Relaxed surfaces of LuNaTi2O6 (Pmc21)

Miller indices refer to the conventional cell with roughly a = 7.5 Å, b = 5.2 Å, c = 5.5 Å. A slab's termination, or an adsorbate's site, needn't be the most stable one. Unless it was free, the lattice is the bulk crystal's, which may come from another functional.

A (010) slab (4 Lu, 4 Na, 24 O and 8 Ti atoms), relaxed in r2SCAN:
40
Lattice="5.4293 0 0 0 7.6201 0 0 0 25.2098" pbc="T T F"
O 4.424 1.591 7.77
O 4.424 6.029 7.77
Na 0.125 3.81 8.142
O 2.708 3.81 8.251
Lu 0.212 0 8.676
O 2.389 0 8.739
Ti 2.982 1.982 8.706
Ti 2.982 5.639 8.706
O 0.997 2.062 9.581
O 0.997 5.558 9.581
O 3.688 2.027 10.37
O 3.688 5.593 10.37
O 5.204 0 10.769
Ti 0.131 1.991 11.157
Ti 0.131 5.629 11.157
Na 2.626 3.81 11.326
Lu 3.078 0 11.452
O 0.128 3.81 11.619
O 1.531 1.406 12.315
O 1.531 6.214 12.315
O 4.246 1.406 12.895
O 4.246 6.214 12.895
O 2.843 3.81 13.591
Lu 0.363 0 13.758
Na 5.341 3.81 13.884
Ti 2.846 1.991 14.053
Ti 2.846 5.629 14.053
O 2.49 0 14.441
O 0.974 2.027 14.84
O 0.974 5.593 14.84
O 3.711 2.062 15.629
O 3.711 5.558 15.629
Lu 2.926 0 16.534
O 5.104 0 16.471
Ti 0.268 1.982 16.504
Ti 0.268 5.639 16.504
O 5.422 3.81 16.959
Na 2.839 3.81 17.068
O 1.71 1.591 17.439
O 1.71 6.029 17.439

A (100) slab (4 Lu, 4 Na, 24 O and 8 Ti atoms), relaxed in r2SCAN:
40
Lattice="5.2477 0 0 0 5.4293 0 0 0 30.4803" pbc="T T F"
Na 1.448 5.256 7.544
O 4.466 0.166 7.586
O 2.815 3.855 9.128
Ti 3.98 0.133 9.203
O 2.263 1.099 9.19
Ti 1.493 2.759 9.643
O 5.045 1.599 10.022
O 0.218 4.27 9.958
Lu 1.215 0.335 11.377
O 1.952 2.547 11.391
Lu 4.109 3.112 11.403
O 3.363 5.239 11.45
O 5.022 1.578 12.822
O 0.282 4.276 12.808
Ti 3.836 0.105 13.296
O 2.288 1.058 13.527
Ti 1.376 2.808 13.496
O 2.961 3.749 13.562
O 4.299 0.164 15.225
Na 1.3 5.304 15.222
Na 3.948 2.589 15.259
O 0.948 2.878 15.255
O 2.287 1.034 16.918
Ti 3.872 0.093 16.985
O 2.959 3.773 16.953
Ti 1.412 2.82 17.184
O 4.966 1.561 17.673
O 0.226 4.292 17.659
O 1.885 2.525 19.03
Lu 1.138 0.397 19.077
Lu 4.033 3.05 19.103
O 3.296 5.262 19.089
O 5.03 1.555 20.522
O 0.203 4.313 20.458
Ti 3.755 0.045 20.838
Ti 1.268 2.848 21.277
O 2.985 3.814 21.29
O 2.433 1.14 21.352
Na 3.799 2.541 22.936
O 0.782 2.88 22.894

A (111) slab (8 Lu, 8 Na, 48 O and 16 Ti atoms), relaxed in r2SCAN with the first 32 atoms held:
80
Lattice="7.5508 0 0 3.647 8.5032 0 0 0 29.302" pbc="T T F"
O 5.294 0.548 12.323
Lu 3.324 4.643 12.639
Lu 6.989 4.592 12.742
O 1.038 0.327 12.768
O 3.06 2.229 12.789
O 5.223 6.024 13.051
Ti 1.296 2.122 13.294
Ti 4.977 2.078 13.382
O 8.184 6.606 13.399
O 8.971 4.126 13.683
O 6.81 2.473 13.82
Na 6.674 8.179 14.084
Na 10.476 8.191 14.059
O 4.441 3.779 14.383
O 3.06 5.987 14.65
O 4.537 1.174 14.919
Ti 8.847 5.65 15.041
O 6.81 5.019 15.081
Ti 4.977 5.607 15.129
O 1.576 1.803 15.172
O 5.294 7.376 15.705
Lu 7.228 2.968 16.02
Lu 3.342 2.918 16.123
O 8.589 7.156 16.15
O 6.963 0.554 16.17
O 9.127 4.349 16.433
Ti 5.2 0.448 16.675
Ti 1.33 0.404 16.763
O 4.537 4.932 16.78
O 5.324 2.452 17.064
O 3.163 0.799 17.201
Na 6.829 6.517 17.441
O 6.682 0.373 7.762
O 4.712 6.907 7.992
O 6.9 8.411 8.116
Ti 0.912 0.177 8.315
Ti 4.939 0.479 8.496
O 8.812 5.225 8.567
O 1.3 2.131 8.844
Lu 6.901 6.326 9.204
O 6.618 3.985 9.287
Lu 3.025 6.254 9.381
O 4.758 1.989 9.456
Ti 8.574 3.712 9.677
O 8.897 7.698 9.741
Ti 4.975 3.784 10.074
O 4.214 8.283 10.065
O 3.028 4.118 10.239
O 5.034 5.729 10.341
Na 2.767 1.465 10.613
Na 6.771 1.371 10.832
O 7.983 5.529 11.028
O 6.654 7.716 11.191
O 8.255 2.91 11.505
Ti 4.931 7.336 11.647
O 2.88 6.644 11.699
Ti 8.581 7.228 11.738
O 5.262 3.455 11.834
Na 2.997 6.488 17.34
O 8.331 2.038 17.791
O 6.917 4.3 18.057
O 4.647 7.802 18.217
O 3.153 3.317 18.514
Ti 8.823 3.913 18.542
Ti 5.153 4.003 18.547
O 5.476 0.188 18.576
O 9.282 5.68 18.983
Lu 3.62 1.258 19.275
Lu 7.24 1.417 19.569
O 4.98 5.47 19.785
O 5.354 2.629 19.865
Ti 5.057 7.48 19.949
O 7.088 7.46 19.904
O 8.325 3.323 20.138
Ti 8.984 7.037 20.172
O 1.736 0.772 20.312
O 10.792 7.818 20.508
Na 2.938 4.613 20.879
Na 6.976 4.929 20.958
O 8.849 6.108 21.593

A (001) slab (8 Lu, 8 Na, 48 O and 16 Ti atoms), relaxed in r2SCAN with the first 32 atoms held:
80
Lattice="9.2523 0 0 3.2995 8.644 0 0 0 26.0986" pbc="T T F"
O 8.2 1.528 11.293
O 5.224 5.85 11.293
Na 3.871 1.096 11.356
Na 10.147 5.418 11.356
Ti 6.848 0.02 11.58
Ti 10.091 2.253 11.58
O 2.59 2.957 11.621
Ti 3.872 4.342 11.58
Ti 7.114 6.575 11.58
O 8.866 7.279 11.621
Lu 6.975 3.307 11.853
Lu 3.998 7.629 11.853
O 5.844 1.253 12.5
O 9.298 3.631 12.5
O 2.867 5.575 12.5
O 6.321 7.953 12.5
O 1.021 1.022 13.049
O 4.957 3.733 13.049
O 7.297 5.344 13.049
O 11.233 8.055 13.049
O 7.328 2.794 14.008
O 4.352 7.116 14.008
Na 2.405 3.225 14.071
Na 8.681 7.547 14.071
O 3.686 1.365 14.335
Ti 5.437 2.069 14.295
Ti 8.68 4.302 14.295
O 9.962 5.687 14.335
Ti 2.461 6.391 14.295
Ti 5.703 8.624 14.295
Lu 8.553 1.015 14.567
Lu 5.577 5.337 14.567
O 1.092 0.963 7.691
O 4.987 3.645 7.691
O 7.751 3.117 8.111
O 3.899 6.836 8.111
Na 2.455 3.152 8.152
O 9.962 5.687 8.31
Na 8.625 7.629 8.59
Ti 2.244 0.154 8.773
O 3.719 1.317 8.849
Ti 5.332 2.28 8.773
Ti 8.739 4.33 8.929
Ti 11.666 6.345 8.929
O 6.503 0.827 9.023
Lu 8.634 1.267 9.043
Lu 5.313 5.351 9.043
O 6.484 7.186 9.023
O 9.805 3.123 9.721
O 3.161 4.919 9.721
O 7.628 4.984 10.22
O 11.451 7.617 10.22
O 1.304 0.521 10.296
O 5.325 3.289 10.296
O 6.304 0.728 15.145
O 9.773 3.04 15.072
O 3.25 4.92 15.072
O 6.647 7.336 15.145
O 7.602 4.853 15.611
O 11.582 7.594 15.611
O 1.283 0.543 15.692
O 5.311 3.317 15.692
O 8.341 1.565 16.675
O 5.139 5.731 16.675
Ti 10.136 2.423 16.797
Ti 3.697 4.36 16.797
O 2.721 2.766 17.059
Ti 6.72 0.32 17.25
Ti 6.88 6.802 17.25
Lu 7.227 3.495 17.342
Lu 3.733 7.46 17.342
O 8.512 7.792 17.279
O 9.395 3.6 17.828
O 2.861 5.472 17.828
Na 3.891 1.068 18.084
O 6.068 1.794 18.057
O 5.736 7.936 18.057
O 7.293 5.422 18.296
Na 9.811 5.906 18.311
O 11.161 8.086 18.296
